Relaxed crystal structures

Zr2Ni3P3 (Pnma), relaxed in r2SCAN:
{"group": "Pnma", "cell": {"a": 12.276, "b": 3.625, "c": 10.001}, "sites": [["Zr", "4c", 0.0041, 0.25, 0.1631], ["Zr", "4c", 0.2908, 0.25, 0.0736], ["Ni", "4c", 0.0169, 0.25, 0.596], ["Ni", "4c", 0.2822, 0.25, 0.3652], ["Ni", "4c", 0.3351, 0.25, 0.7758], ["P", "4c", 0.101, 0.25, 0.3975], ["P", "4c", 0.1464, 0.25, 0.7631], ["P", "4c", 0.3712, 0.25, 0.5553]]}

Zr6P2O (C2/m), relaxed in r2SCAN:
{"group": "C2/m", "cell": {"a": 10.82, "b": 3.531, "c": 8.378, "beta": 91.97}, "sites": [["Zr", "4i", 0.0625, 0, 0.7457], ["Zr", "4i", 0.3594, 0, 0.5587], ["Zr", "4i", 0.3622, 0, 0.9509], ["P", "4i", 0.2474, 0, 0.2506], ["O", "2a", 0, 0, 0]]}

Zr2PSe2 (R-3m), relaxed in r2SCAN:
{"group": "R-3m", "cell": {"a": 3.752, "c": 28.436}, "sites": [["Zr", "6c", 0, 0, 0.387], ["P", "3a", 0, 0, 0], ["Se", "6c", 0, 0, 0.2233]]}
